Relaxed structures: P-31m Ta2N(10-10) on Cmcm YSi(010)

4 cells of Ta2N(10-10) on 6 of YSi(010), with [0001] along [201]; the film is strained by −0.5% and −4.8% in the plane and +2.8% along its normal. The learned potential PET-MAD placed the film on the substrate, for up to three pairs of terminations. DFT then relaxed up to 6 Å on each side of the interface, with the rest of the substrate held and the rest of the film rigid, and the same atoms of each slab alone.

The interface (36 N, 36 Si, 72 Ta and 36 Y atoms), relaxed in r2SCAN+rVV10:
180
Lattice="3.8368 8.5524 0 -7.6737 8.5524 0 0 0 43.2" pbc="T T F"
Y -0.968 4.282 7.527
Y -4.804 8.559 7.527
Y -0.968 8.559 7.527
Y 2.869 8.559 7.527
Y -4.804 12.835 7.527
Y -0.968 12.835 7.527
Si 0.952 2.142 8.128
Si -2.885 6.419 8.128
Si 0.952 6.419 8.128
Si -2.885 10.695 8.128
Si 0.952 10.695 8.128
Si -2.885 14.971 8.128
Si -0.965 2.14 9.705
Si -4.801 6.416 9.705
Si -0.965 6.416 9.705
Si 2.872 6.416 9.705
Si -4.801 10.692 9.705
Si -0.965 10.692 9.705
Y -2.88 4.276 10.413
Y 0.956 4.276 10.413
Y -6.717 8.552 10.413
Y -2.88 8.552 10.413
Y 0.956 8.552 10.413
Y -2.88 12.828 10.413
Y -0.959 2.138 12.707
Y -4.796 6.414 12.707
Y -0.959 6.414 12.707
Y 2.878 6.414 12.707
Y -4.796 10.691 12.707
Y -0.959 10.691 12.707
Si -2.878 4.276 13.387
Si 0.959 4.276 13.387
Si -6.714 8.552 13.387
Si -2.878 8.552 13.387
Si 0.959 8.552 13.387
Si -2.878 12.829 13.387
Si -0.959 4.276 14.983
Si -4.796 8.552 14.983
Si -0.959 8.552 14.983
Si 2.878 8.552 14.983
Si -4.796 12.829 14.983
Si -0.959 12.829 14.983
Y 0.959 2.138 15.663
Y -2.878 6.414 15.663
Y 0.959 6.414 15.663
Y -2.878 10.691 15.663
Y 0.959 10.691 15.663
Y -2.878 14.967 15.663
Y -0.93 8.513 17.922
Y -0.937 12.903 17.933
Y -0.91 4.252 17.98
Y 2.926 8.502 17.967
Y -4.809 12.814 17.955
Y -4.759 8.444 18.075
Si -2.845 10.692 18.58
Si 1.003 10.704 18.574
Si -2.904 14.966 18.649
Si 0.948 6.332 18.659
Si -2.759 6.383 18.673
Si -6.667 10.625 18.724
Si -0.915 10.786 20.068
Si 2.792 6.352 20.178
Si -4.639 10.601 20.224
Si -0.992 2.116 20.251
Si -0.784 6.244 20.452
Y 1.048 8.56 20.647
Y -2.979 12.866 20.755
Y -3 4.249 20.852
Y -2.513 8.647 20.857
Si -4.764 6.636 21.025
Y 0.99 3.931 21.084
Y -6.643 8.723 21.189
N -6.482 10.5 23.014
Ta -4.414 10.725 23.02
Ta -0.884 1.779 23.058
Ta 1.189 6.103 23.083
N -3.484 4.121 23.173
N -1.72 8.332 23.152
Ta -2.441 14.947 23.239
Ta -1.649 12.31 23.295
N -4.472 14.813 23.279
Ta -1.46 4.391 23.378
Ta -3.739 8.025 23.351
Ta 0.273 8.65 23.381
Ta 0.969 3.422 24.579
Ta -6.173 9.072 24.616
N 1.742 9.492 24.648
N -3.114 11.521 24.616
Ta -4.228 13.299 24.644
N -0.095 5.256 24.669
Ta -3.858 5.514 24.746
Ta -1.332 6.942 24.747
N -5.068 7.25 24.733
Ta 2.877 7.721 24.664
Ta -2.015 9.781 24.726
Ta 0.609 11.229 24.732
Ta -0.846 1.608 26.23
Ta 1.091 5.877 26.25
N -6.44 10.521 26.222
Ta -4.359 10.87 26.229
N -4.515 14.784 26.25
N -3.55 4.091 26.301
Ta -1.439 4.488 26.278
Ta -3.758 7.99 26.279
N -1.649 8.368 26.303
Ta 0.448 8.771 26.278
Ta -1.821 12.255 26.263
Ta -2.451 15.156 26.283
N -1.151 3.023 27.81
Ta 0.936 3.403 27.797
Ta -3.872 5.531 27.839
Ta -1.329 6.939 27.844
N 0.761 7.304 27.814
Ta 2.841 7.679 27.829
Ta -6.14 9.072 27.8
N -4.053 9.451 27.811
Ta -1.961 9.814 27.843
Ta 0.597 11.21 27.839
Ta -4.208 13.341 27.821
N -2.125 13.707 27.815
Ta -0.848 1.599 29.384
Ta -1.476 4.457 29.379
Ta 1.07 5.876 29.384
N -2.6 6.236 29.38
Ta -3.726 8.014 29.384
N -7.396 8.374 29.38
Ta 0.442 8.733 29.379
N -0.681 10.512 29.38
Ta -4.354 10.871 29.379
Ta -1.808 12.29 29.384
N -5.477 12.65 29.38
Ta -2.436 15.148 29.379
N -1.164 3.029 30.955
Ta 0.924 3.4 30.955
Ta -3.872 5.538 30.955
Ta -1.334 6.935 30.956
N 0.754 7.305 30.955
Ta 2.843 7.676 30.955
Ta -6.13 9.073 30.956
N -4.042 9.443 30.955
Ta -1.953 9.814 30.955
Ta 0.584 11.212 30.956
Ta -4.212 13.35 30.956
N -2.123 13.719 30.955
Ta -0.863 1.585 32.497
N -3.562 4.097 32.516
Ta -1.463 4.471 32.497
Ta 1.055 5.862 32.497
Ta -3.741 8 32.497
N -1.643 8.374 32.516
Ta 0.455 8.747 32.497
N -6.439 10.512 32.516
Ta -4.341 10.885 32.497
Ta -1.823 12.276 32.497
N -4.521 14.788 32.516
Ta -2.422 15.161 32.497
Ta 0.903 3.398 34.082
N -0.2 5.165 34.132
Ta -3.893 5.536 34.082
Ta -1.304 6.931 34.084
N -4.996 7.303 34.132
Ta 2.821 7.674 34.082
Ta -6.1 9.069 34.084
N 1.718 9.441 34.132
Ta -1.975 9.812 34.082
Ta 0.614 11.207 34.084
N -3.078 11.58 34.132
Ta -4.182 13.345 34.084
Ta -0.735 1.735 35.515
Ta -1.588 4.328 35.516
Ta 1.184 6.011 35.515
Ta -3.612 8.15 35.515
Ta 0.33 8.604 35.516
Ta -4.465 10.742 35.516
Ta -1.694 12.426 35.515
Ta -2.547 15.019 35.516
N -3.56 4.097 35.678
N -1.641 8.373 35.678
N -6.437 10.511 35.678
N -4.519 14.787 35.678

The strained slab of P-31m Ta2N(10-10) alone (36 N and 72 Ta atoms), relaxed in r2SCAN+rVV10:
108
Lattice="3.8368 8.5524 0 -7.6737 8.5524 0 0 0 25.6" pbc="T T F"
N -3.509 4.011 6.537
N -1.591 8.287 6.537
N -6.387 10.425 6.537
N -4.468 14.702 6.537
Ta -0.684 1.614 6.7
Ta -1.539 4.27 6.7
Ta 1.235 5.89 6.7
Ta -3.561 8.028 6.7
Ta 0.38 8.547 6.7
Ta -4.416 10.685 6.7
Ta -1.643 12.304 6.7
Ta -2.498 14.961 6.7
Ta 0.959 3.304 8.096
N -0.152 5.08 8.084
Ta -3.837 5.442 8.096
Ta -1.263 6.855 8.095
N -4.948 7.218 8.084
Ta 2.877 7.58 8.096
Ta -6.059 8.993 8.095
N 1.767 9.356 8.084
Ta -1.919 9.719 8.096
Ta 0.656 11.131 8.095
N -3.029 11.494 8.084
Ta -4.14 13.269 8.095
Ta -0.804 1.498 9.68
N -3.509 4.011 9.698
Ta -1.418 4.385 9.679
Ta 1.114 5.774 9.68
Ta -3.682 7.912 9.68
N -1.591 8.287 9.698
Ta 0.501 8.661 9.679
N -6.387 10.425 9.698
Ta -4.295 10.8 9.679
Ta -1.764 12.188 9.68
N -4.468 14.701 9.698
Ta -2.377 15.076 9.679
N -1.111 2.941 11.234
Ta 0.979 3.312 11.245
Ta -3.817 5.45 11.245
Ta -1.282 6.848 11.245
N 0.807 7.217 11.234
Ta 2.897 7.588 11.245
Ta -6.078 8.986 11.245
N -3.989 9.355 11.234
Ta -1.899 9.726 11.245
Ta 0.636 11.124 11.245
Ta -4.16 13.262 11.245
N -2.07 13.632 11.234
Ta -0.797 1.513 12.803
Ta -1.425 4.37 12.798
Ta 1.121 5.789 12.803
N -2.548 6.149 12.798
Ta -3.675 7.927 12.803
N -7.344 8.287 12.798
Ta 0.493 8.647 12.798
N -0.63 10.425 12.798
Ta -4.303 10.785 12.798
Ta -1.756 12.203 12.803
N -5.426 12.563 12.798
Ta -2.384 15.061 12.798
N -1.113 2.942 14.374
Ta 0.976 3.313 14.373
Ta -3.82 5.451 14.373
Ta -1.283 6.849 14.375
N 0.806 7.218 14.374
Ta 2.894 7.589 14.373
Ta -6.079 8.987 14.375
N -3.99 9.356 14.374
Ta -1.902 9.727 14.373
Ta 0.636 11.125 14.375
Ta -4.16 13.263 14.375
N -2.072 13.633 14.374
Ta -0.812 1.499 15.915
N -3.51 4.011 15.934
Ta -1.412 4.384 15.915
Ta 1.106 5.775 15.915
Ta -3.69 7.913 15.915
N -1.592 8.287 15.934
Ta 0.507 8.66 15.915
N -6.388 10.425 15.934
Ta -4.289 10.798 15.915
Ta -1.771 12.189 15.915
N -4.469 14.701 15.934
Ta -2.371 15.074 15.915
Ta 0.954 3.311 17.501
Ta -3.842 5.449 17.501
Ta -1.253 6.844 17.503
Ta 2.873 7.587 17.501
Ta -6.049 8.982 17.503
Ta -1.923 9.726 17.501
Ta 0.666 11.12 17.503
Ta -4.13 13.258 17.503
N -0.149 5.079 17.55
N -4.945 7.217 17.55
N 1.77 9.355 17.55
N -3.026 11.493 17.55
Ta -0.683 1.649 18.934
Ta -1.536 4.241 18.935
Ta 1.235 5.925 18.934
Ta -3.561 8.063 18.934
Ta 0.382 8.518 18.935
Ta -4.414 10.656 18.935
Ta -1.642 12.339 18.934
Ta -2.496 14.932 18.935
N -3.508 4.01 19.096
N -1.59 8.286 19.096
N -6.386 10.425 19.096
N -4.468 14.701 19.096
